Relaxed structures: Fm-3m NaCl(100) on Cmc21 Cs2S3(010)

4 cells of NaCl(100) on 1 of Cs2S3(010), with [01-1] along [100]; the film is strained by +1.7% and −2.3% in the plane and +0.3% along its normal. The learned potential PET-MAD placed the film on the substrate, for up to three pairs of terminations. DFT then relaxed up to 6 Å on each side of the interface, with the rest of the substrate held and the rest of the film rigid, and the same atoms of each slab alone.

The interface (28 Cl, 16 Cs, 28 Na and 24 S atoms), relaxed in r2SCAN+rVV10:
96
Lattice="7.6703 0 0 0 7.9851 0 0 0 53.76" pbc="T T F"
Cs 7.667 0.148 6.955
Cs 3.835 5.561 7.145
S 2.157 2.639 7.875
S 5.506 2.642 7.887
S 3.83 1.474 8.299
S 7.662 5.481 9.227
S 1.686 6.635 9.665
S 5.971 6.634 9.672
Cs 0.005 1.77 10.45
Cs 3.834 3.892 10.781
Cs 3.835 7.94 12.274
Cs 0 5.717 12.646
S 1.674 2.646 13.361
S 5.996 2.646 13.361
S 0 1.493 13.812
S 3.835 5.485 14.733
S 2.161 6.638 15.184
S 5.509 6.638 15.184
Cs 3.835 1.725 15.898
Cs 0 3.948 16.271
Cs 0 7.94 17.75
Cs 3.835 5.717 18.122
S 2.161 2.646 18.837
S 5.509 2.646 18.837
S 3.835 1.493 19.288
S 0 5.485 20.209
S 1.674 6.638 20.66
S 5.996 6.638 20.66
Cs 0 1.725 21.375
Cs 3.835 3.948 21.747
Cs 3.849 7.835 23.346
Cs 7.594 5.827 23.657
S 1.744 2.61 24.203
S 6.041 2.612 24.295
S 0.07 1.468 24.723
S 3.741 5.521 25.9
S 2.11 6.762 26.27
S 5.455 6.544 26.526
Cs 3.884 1.763 26.863
Cs 0.224 3.97 26.973
Na 4.944 6.546 29.391
Cl 6.858 0.698 29.837
Cl 2.988 4.481 29.811
Na 1.159 6.656 29.838
Cl 3.069 0.644 30.027
Cl 6.871 4.592 30.085
Na 1.114 2.551 30.277
Na 4.97 2.634 30.275
Cl 1.112 6.602 32.737
Na 3.044 0.564 32.837
Na 6.836 0.558 32.769
Na 3.027 4.632 32.771
Cl 4.936 6.584 32.772
Cl 1.105 2.593 32.892
Cl 4.941 2.605 32.893
Na 6.854 4.642 32.856
Cl 3.022 0.602 35.613
Cl 6.857 0.602 35.613
Na 1.104 2.598 35.613
Na 4.94 2.598 35.613
Cl 3.022 4.595 35.613
Cl 6.857 4.595 35.613
Na 1.104 6.591 35.613
Na 4.94 6.591 35.613
Na 3.022 0.602 38.398
Na 6.857 0.602 38.398
Cl 1.104 2.598 38.398
Cl 4.94 2.598 38.398
Na 3.022 4.595 38.398
Na 6.857 4.595 38.398
Cl 1.104 6.591 38.398
Cl 4.94 6.591 38.398
Cl 3.022 0.602 41.183
Cl 6.857 0.602 41.183
Na 1.104 2.598 41.183
Na 4.94 2.598 41.183
Cl 3.022 4.595 41.183
Cl 6.857 4.595 41.183
Na 1.104 6.591 41.183
Na 4.94 6.591 41.183
Na 3.033 0.606 43.985
Na 6.868 0.606 43.985
Cl 1.108 2.597 43.955
Cl 4.943 2.597 43.955
Na 3.033 4.598 43.985
Na 6.868 4.598 43.985
Cl 1.108 6.59 43.955
Cl 4.943 6.59 43.955
Na 1.108 2.596 46.697
Na 4.943 2.596 46.697
Na 1.108 6.589 46.697
Na 4.943 6.589 46.697
Cl 3.025 0.599 46.804
Cl 6.86 0.599 46.804
Cl 3.025 4.591 46.804
Cl 6.86 4.591 46.804

The strained slab of Fm-3m NaCl(100) alone (28 Cl and 28 Na atoms), relaxed in r2SCAN+rVV10:
56
Lattice="7.6703 0 0 0 7.9851 0 0 0 30.24" pbc="T T F"
Cl 3.01 0.588 6.718
Cl 6.843 0.587 6.717
Cl 3.008 4.578 6.722
Cl 6.844 4.58 6.717
Na 1.09 2.58 6.824
Na 4.928 2.582 6.827
Na 1.092 6.58 6.827
Na 4.927 6.57 6.827
Na 3.009 0.593 9.525
Na 6.845 0.588 9.526
Na 3.009 4.583 9.527
Na 6.849 4.578 9.528
Cl 1.089 2.588 9.561
Cl 4.926 2.586 9.563
Cl 1.09 6.578 9.562
Cl 4.928 6.578 9.563
Cl 3.011 0.595 12.332
Cl 6.846 0.595 12.332
Na 1.093 2.591 12.332
Na 4.928 2.591 12.332
Cl 3.011 4.588 12.332
Cl 6.846 4.588 12.332
Na 1.093 6.584 12.332
Na 4.928 6.584 12.332
Na 3.011 0.595 15.117
Na 6.846 0.595 15.117
Cl 1.093 2.591 15.117
Cl 4.928 2.591 15.117
Na 3.011 4.588 15.117
Na 6.846 4.588 15.117
Cl 1.093 6.584 15.117
Cl 4.928 6.584 15.117
Cl 3.011 0.595 17.902
Cl 6.846 0.595 17.902
Na 1.093 2.591 17.902
Na 4.928 2.591 17.902
Cl 3.011 4.588 17.902
Cl 6.846 4.588 17.902
Na 1.093 6.584 17.902
Na 4.928 6.584 17.902
Na 3.022 0.599 20.704
Na 6.857 0.599 20.704
Cl 1.096 2.59 20.674
Cl 4.931 2.59 20.674
Na 3.022 4.591 20.704
Na 6.857 4.591 20.704
Cl 1.096 6.583 20.674
Cl 4.931 6.583 20.674
Na 1.097 2.589 23.416
Na 4.932 2.589 23.416
Na 1.097 6.582 23.416
Na 4.932 6.582 23.416
Cl 3.014 0.592 23.523
Cl 6.849 0.592 23.523
Cl 3.014 4.584 23.523
Cl 6.849 4.584 23.523
